Relaxed structures: R-3m Bi(01-12) on C2/c Ta2O5(100)

5 cells of Bi(01-12) on 4 of Ta2O5(100), with [01-1-1] along [010]; the film is strained by +1.0% and −2.5% in the plane and +0.4% along its normal. The learned potential PET-MAD placed the film on the substrate, for up to three pairs of terminations. DFT then relaxed up to 6 Å on each side of the interface, with the rest of the substrate held and the rest of the film rigid, and the same atoms of each slab alone.

The interface (Bi40O120Ta48), relaxed in r2SCAN+rVV10:
208
Lattice="4.8378 0 0 0 22.0435 0 0 0 43.2" pbc="T T F"
O 4.69 2.388 6.577
O 0.137 5.141 6.579
O 4.69 7.898 6.577
O 0.137 10.652 6.579
O 4.69 13.409 6.577
O 0.137 16.163 6.579
O 4.69 18.92 6.577
O 0.137 21.674 6.579
Ta 3.755 0.892 7.384
O 2.269 2.119 7.391
Ta 1.074 3.646 7.386
O 2.556 4.876 7.39
Ta 3.755 6.403 7.384
O 2.269 7.63 7.391
Ta 1.074 9.157 7.386
O 2.556 10.387 7.39
Ta 3.755 11.914 7.384
O 2.269 13.141 7.391
Ta 1.074 14.668 7.386
O 2.556 15.898 7.39
Ta 3.755 17.425 7.384
O 2.269 18.651 7.391
Ta 1.074 20.179 7.386
O 2.556 21.409 7.39
O 4.342 0.986 9.179
O 0.492 3.737 9.182
O 4.342 6.497 9.179
O 0.492 9.248 9.182
O 4.342 12.008 9.179
O 0.492 14.759 9.182
O 4.342 17.519 9.179
O 0.492 20.27 9.182
O 2.139 0.108 10.519
O 2.699 2.864 10.519
O 2.139 5.619 10.519
O 2.699 8.375 10.519
O 2.139 11.13 10.519
O 2.699 13.886 10.519
O 2.139 16.641 10.519
O 2.699 19.397 10.519
Ta 3.644 1.339 10.913
Ta 1.195 4.095 10.914
Ta 3.644 6.85 10.913
Ta 1.195 9.606 10.914
Ta 3.644 12.361 10.913
Ta 1.195 15.117 10.914
Ta 3.644 17.872 10.913
Ta 1.195 20.628 10.914
O 0.348 2.291 11.728
O 4.49 5.046 11.728
O 0.348 7.802 11.728
O 4.49 10.557 11.728
O 0.348 13.312 11.728
O 4.49 16.068 11.728
O 0.348 18.823 11.728
O 4.49 21.579 11.728
O 2.767 1.221 12.832
O 2.071 3.976 12.832
O 2.767 6.731 12.832
O 2.071 9.487 12.832
O 2.767 12.242 12.832
O 2.071 14.998 12.832
O 2.767 17.753 12.832
O 2.071 20.509 12.832
Ta 1.231 2.188 13.649
Ta 3.607 4.943 13.649
Ta 1.231 7.699 13.649
Ta 3.607 10.454 13.649
Ta 1.231 13.21 13.649
Ta 3.607 15.965 13.649
Ta 1.231 18.721 13.649
Ta 3.607 21.476 13.649
O 0.273 0.659 14.034
O 4.565 3.414 14.034
O 0.273 6.17 14.034
O 4.565 8.925 14.034
O 0.273 11.681 14.034
O 4.565 14.436 14.034
O 0.273 17.192 14.034
O 4.565 19.947 14.034
O 1.959 2.548 15.38
O 2.879 5.304 15.38
O 1.959 8.059 15.38
O 2.879 10.815 15.38
O 1.959 13.57 15.38
O 2.879 16.325 15.38
O 1.959 19.081 15.38
O 2.879 21.836 15.38
O 4.565 1.682 16.725
O 0.273 4.437 16.725
O 4.565 7.193 16.725
O 0.273 9.948 16.725
O 4.565 12.704 16.725
O 0.273 15.459 16.725
O 4.565 18.214 16.725
O 0.273 20.97 16.725
Ta 3.607 0.153 17.11
Ta 1.231 2.908 17.11
Ta 3.607 5.664 17.11
Ta 1.231 8.419 17.11
Ta 3.607 11.175 17.11
Ta 1.231 13.93 17.11
Ta 3.607 16.686 17.11
Ta 1.231 19.441 17.11
O 2.071 1.12 17.927
O 2.767 3.876 17.927
O 2.071 6.631 17.927
O 2.767 9.387 17.927
O 2.071 12.142 17.927
O 2.767 14.898 17.927
O 2.071 17.653 17.927
O 2.767 20.408 17.927
O 4.492 0.056 19.04
O 0.352 2.806 19.038
O 4.493 5.567 19.036
O 0.35 8.321 19.04
O 4.49 11.074 19.036
O 0.348 13.833 19.038
O 4.489 16.586 19.038
O 0.349 19.341 19.035
Ta 3.643 3.767 19.831
Ta 1.194 6.525 19.85
Ta 3.647 9.279 19.848
Ta 1.198 12.033 19.832
Ta 1.197 17.544 19.837
Ta 3.644 20.302 19.84
Ta 1.192 1.014 19.857
Ta 3.648 14.791 19.854
O 2.701 2.241 20.24
O 2.147 5 20.242
O 2.7 7.752 20.239
O 2.142 10.508 20.241
O 2.695 13.265 20.242
O 2.142 16.018 20.24
O 2.698 18.775 20.241
O 2.146 21.53 20.241
O 0.511 1.35 21.607
O 4.388 4.112 21.557
O 0.497 6.88 21.593
O 4.354 9.619 21.59
O 0.466 12.386 21.563
O 4.347 15.138 21.597
O 0.48 17.885 21.575
O 4.376 20.652 21.571
O 2.599 0.231 23.317
O 2.283 3.001 23.296
Ta 3.773 4.221 23.328
O 2.592 5.742 23.259
O 2.286 8.501 23.34
O 2.587 11.267 23.272
Ta 1.091 12.485 23.331
O 2.284 14.003 23.292
O 2.594 16.779 23.325
Ta 1.097 18.001 23.348
O 2.287 19.522 23.261
Ta 1.112 1.466 23.399
Ta 1.106 6.971 23.379
Ta 3.763 9.738 23.378
Ta 3.759 15.244 23.391
Ta 3.772 20.749 23.351
O 4.683 2.703 24.166
O 0.173 5.449 24.163
O 4.699 8.214 24.188
O 0.184 10.975 24.167
O 4.702 13.715 24.176
O 0.191 16.48 24.177
O 4.699 19.23 24.166
O 0.185 21.975 24.186
Bi 2.47 1.818 26.775
Bi 2.47 6.262 26.796
Bi 2.439 10.626 26.804
Bi 2.413 15.065 26.803
Bi 2.43 19.471 26.816
Bi 4.521 4.033 27.121
Bi 4.471 12.858 27.125
Bi 4.479 17.261 27.142
Bi 4.522 21.663 27.142
Bi 4.528 8.448 27.157
Bi 2.06 1.824 29.856
Bi 2.074 6.241 29.876
Bi 2.092 10.637 29.899
Bi 2.088 15.059 29.901
Bi 2.075 19.473 29.899
Bi 4.83 4.037 30.16
Bi 0.008 8.445 30.204
Bi 0.015 12.847 30.164
Bi 0.007 17.261 30.181
Bi 4.828 21.67 30.192
Bi 2.299 1.837 33.438
Bi 2.299 6.245 33.438
Bi 2.299 10.654 33.438
Bi 2.299 15.063 33.438
Bi 2.299 19.471 33.438
Bi 4.397 4.039 33.502
Bi 4.397 8.448 33.502
Bi 4.397 12.857 33.502
Bi 4.397 17.265 33.502
Bi 4.397 21.674 33.502
Bi 2.016 1.828 36.492
Bi 2.016 6.237 36.492
Bi 2.016 10.646 36.492
Bi 2.016 15.055 36.492
Bi 2.016 19.463 36.492
Bi 4.803 4.033 36.594
Bi 4.803 8.441 36.594
Bi 4.803 12.85 36.594
Bi 4.803 17.259 36.594
Bi 4.803 21.668 36.594

The strained slab of R-3m Bi(01-12) alone (Bi40), relaxed in r2SCAN+rVV10:
40
Lattice="4.8378 0 0 0 22.0435 0 0 0 23.04" pbc="T T F"
Bi 2.555 1.825 6.683
Bi 2.555 6.234 6.683
Bi 2.554 10.643 6.683
Bi 2.554 15.051 6.683
Bi 2.555 19.46 6.683
Bi 4.597 4.03 6.869
Bi 4.597 8.438 6.869
Bi 4.597 12.847 6.869
Bi 4.597 17.256 6.869
Bi 4.597 21.665 6.869
Bi 2.208 1.825 9.763
Bi 2.208 6.234 9.764
Bi 2.207 10.642 9.763
Bi 2.208 15.051 9.763
Bi 2.208 19.46 9.763
Bi 0.124 4.029 9.929
Bi 0.124 8.438 9.929
Bi 0.124 12.847 9.93
Bi 0.124 17.255 9.93
Bi 0.124 21.664 9.929
Bi 2.493 1.852 13.21
Bi 2.493 6.261 13.21
Bi 2.493 10.67 13.21
Bi 2.493 15.079 13.21
Bi 2.493 19.487 13.21
Bi 4.59 4.055 13.274
Bi 4.59 8.464 13.274
Bi 4.59 12.873 13.274
Bi 4.59 17.281 13.274
Bi 4.59 21.69 13.274
Bi 2.21 1.844 16.265
Bi 2.21 6.253 16.265
Bi 2.21 10.662 16.265
Bi 2.21 15.07 16.265
Bi 2.21 19.479 16.265
Bi 0.158 4.049 16.367
Bi 0.158 8.457 16.367
Bi 0.158 12.866 16.367
Bi 0.158 17.275 16.367
Bi 0.158 21.683 16.367
